Relaxed surfaces of Mo3Se4 (R-3)

Miller indices refer to the conventional cell with roughly a = 9.5 Å, c = 11.2 Å. A slab's termination, or an adsorbate's site, needn't be the most stable one. Unless it was free, the lattice is the bulk crystal's, which may come from another functional.

A (10-11) slab with H added as an adsorbate (1 H, 12 Mo and 16 Se atoms), relaxed in r2SCAN with the first 18 atoms held:
29
Lattice="6.7757 0 0 -0.2122 6.7724 0 0 0 26.4241" pbc="T T F"
Se 4.665 2.389 6.038
Se 1.224 1.295 6.639
Mo 2.505 3.441 6.844
Se 3.771 5.651 6.974
Se 0.428 4.667 7.692
Mo 3.386 1.276 8.005
Mo 4.793 3.603 8.272
Mo 1.202 2.468 8.9
Mo 2.56 4.808 9.142
Se 5.55 1.418 9.386
Se 2.243 0.445 10.181
Mo 3.489 2.67 10.41
Se 4.755 4.877 10.457
Se 1.239 3.753 11.096
Se 4.476 2.143 12.828
Se 0.96 1.02 13.467
Mo 2.226 3.227 13.514
Se 3.472 5.452 13.743
Se 0.18 4.461 14.582
Mo 3.17 1.074 14.776
Mo 4.525 3.417 15.032
Mo 0.97 2.232 15.663
Mo 2.346 4.579 15.91
Se 5.318 1.16 16.194
Se 1.947 0.232 16.969
Mo 3.266 2.381 17.051
Se 4.478 4.572 17.33
H 0.089 2.795 17.487
Se 1.256 3.602 18.076

A (10-11) slab with H added as an adsorbate (1 H, 12 Mo and 16 Se atoms), relaxed in r2SCAN with the first 18 atoms held:
29
Lattice="6.7757 0 0 -0.2122 6.7724 0 0 0 26.4241" pbc="T T F"
Se 4.665 2.389 6.038
Se 1.224 1.295 6.639
Mo 2.505 3.441 6.844
Se 3.771 5.651 6.974
Se 0.428 4.667 7.692
Mo 3.386 1.276 8.005
Mo 4.793 3.603 8.272
Mo 1.202 2.468 8.9
Mo 2.56 4.808 9.142
Se 5.55 1.418 9.386
Se 2.243 0.445 10.181
Mo 3.489 2.67 10.41
Se 4.755 4.877 10.457
Se 1.239 3.753 11.096
Se 4.476 2.143 12.828
Se 0.96 1.02 13.467
Mo 2.226 3.227 13.514
Se 3.472 5.452 13.743
Se 0.187 4.454 14.543
Mo 3.141 1.078 14.798
Mo 4.517 3.444 15.034
Mo 0.995 2.268 15.69
Mo 2.335 4.567 15.937
Se 5.368 1.163 16.059
Se 1.994 0.213 16.989
Mo 3.211 2.429 17.154
Se 4.535 4.522 17.34
H 4.917 1.432 17.557
Se 1.109 3.48 17.949

A (10-11) slab (12 Mo and 16 Se atoms), relaxed in HSE06+D4 with the first 18 atoms held:
28
Lattice="6.7757 0 0 -0.2122 6.7724 0 0 0 26.4241" pbc="T T F"
Se 4.665 2.389 6.038
Se 1.224 1.295 6.639
Mo 2.505 3.441 6.844
Se 3.771 5.651 6.974
Se 0.428 4.667 7.692
Mo 3.386 1.276 8.005
Mo 4.793 3.603 8.272
Mo 1.202 2.468 8.9
Mo 2.56 4.808 9.142
Se 5.55 1.418 9.386
Se 2.243 0.445 10.181
Mo 3.489 2.67 10.41
Se 4.755 4.877 10.457
Se 1.239 3.753 11.096
Se 4.476 2.143 12.828
Se 0.96 1.02 13.467
Mo 2.226 3.227 13.514
Se 3.472 5.452 13.743
Se 0.165 4.486 14.545
Mo 3.164 1.131 14.749
Mo 4.506 3.43 15.001
Mo 0.904 2.3 15.584
Mo 2.373 4.631 15.887
Se 5.276 1.235 16.181
Se 1.9 0.254 16.874
Mo 3.202 2.427 17.003
Se 4.464 4.553 17.281
Se 1.031 3.492 17.792

A (10-11) slab with H added as an adsorbate (1 H, 12 Mo and 16 Se atoms), relaxed in RPBE with the first 14 atoms held:
29
Lattice="6.9157 0 0 -0.2313 6.9118 0 0 0 26.6511" pbc="T T F"
Se 4.692 2.438 6.043
Se 1.269 1.325 6.667
Mo 2.532 3.501 6.883
Se 3.798 5.739 7.032
Se 0.419 4.702 7.757
Mo 3.447 1.307 8.047
Mo 4.84 3.651 8.308
Mo 1.223 2.494 8.957
Mo 2.585 4.868 9.206
Se 5.631 1.47 9.438
Se 2.276 0.442 10.215
Mo 3.531 2.692 10.467
Se 4.788 4.927 10.519
Se 1.275 3.788 11.181
Se 4.517 2.149 12.939
Se 1.02 1.013 13.611
Mo 2.263 3.236 13.671
Se 3.529 5.472 13.917
Se 0.185 4.442 14.759
Mo 3.237 1.046 14.916
Mo 4.592 3.419 15.176
Mo 1.006 2.209 15.834
Mo 2.383 4.587 16.078
Se 5.414 1.155 16.335
Se 2.011 0.176 17.122
Mo 3.335 2.355 17.217
Se 4.531 4.575 17.502
H 0.143 2.749 17.65
Se 1.315 3.581 18.265

A (10-11) slab with H added as an adsorbate (1 H, 12 Mo and 16 Se atoms), relaxed in RPBE with the first 14 atoms held:
29
Lattice="6.9157 0 0 -0.2313 6.9118 0 0 0 26.6511" pbc="T T F"
Se 4.692 2.438 6.043
Se 1.269 1.325 6.667
Mo 2.532 3.501 6.883
Se 3.798 5.739 7.032
Se 0.419 4.702 7.757
Mo 3.447 1.307 8.047
Mo 4.84 3.651 8.308
Mo 1.223 2.494 8.957
Mo 2.585 4.868 9.206
Se 5.631 1.47 9.438
Se 2.276 0.442 10.215
Mo 3.531 2.692 10.467
Se 4.788 4.927 10.519
Se 1.275 3.788 11.181
Se 4.512 2.109 12.932
Se 1.033 0.987 13.59
Mo 2.274 3.207 13.675
Se 3.554 5.423 13.927
Se 0.205 4.394 14.728
Mo 3.212 1.008 14.934
Mo 4.597 3.394 15.185
Mo 1.039 2.196 15.856
Mo 2.389 4.524 16.115
Se 5.47 1.112 16.205
Se 2.069 0.107 17.138
Mo 3.281 2.349 17.326
Se 4.604 4.459 17.525
H 4.997 1.376 17.731
Se 1.174 3.407 18.149

A (10-11) slab with OH added as an adsorbate (1 H, 12 Mo, 1 O and 16 Se atoms), relaxed in RPBE with the first 14 atoms held:
30
Lattice="6.9157 0 0 -0.2313 6.9118 0 0 0 26.6511" pbc="T T F"
Se 4.692 2.438 6.043
Se 1.269 1.325 6.667
Mo 2.532 3.501 6.883
Se 3.798 5.739 7.032
Se 0.419 4.702 7.757
Mo 3.447 1.307 8.047
Mo 4.84 3.651 8.308
Mo 1.223 2.494 8.957
Mo 2.585 4.868 9.206
Se 5.631 1.47 9.438
Se 2.276 0.442 10.215
Mo 3.531 2.692 10.467
Se 4.788 4.927 10.519
Se 1.275 3.788 11.181
Se 4.439 2.149 12.961
Se 0.949 1.008 13.534
Mo 2.171 3.266 13.723
Se 3.449 5.514 13.904
Se 0.1 4.532 14.691
Mo 3.075 1.015 14.899
Mo 4.549 3.503 15.133
Mo 0.858 2.272 15.768
Mo 2.265 4.779 16.113
Se 5.291 1.255 16.199
Se 1.998 0.287 17.135
Se 4.533 4.902 17.253
Mo 3.311 2.642 17.351
Se 0.95 3.523 17.947
O 3.92 2.436 19.194
H 4.557 3.075 19.556
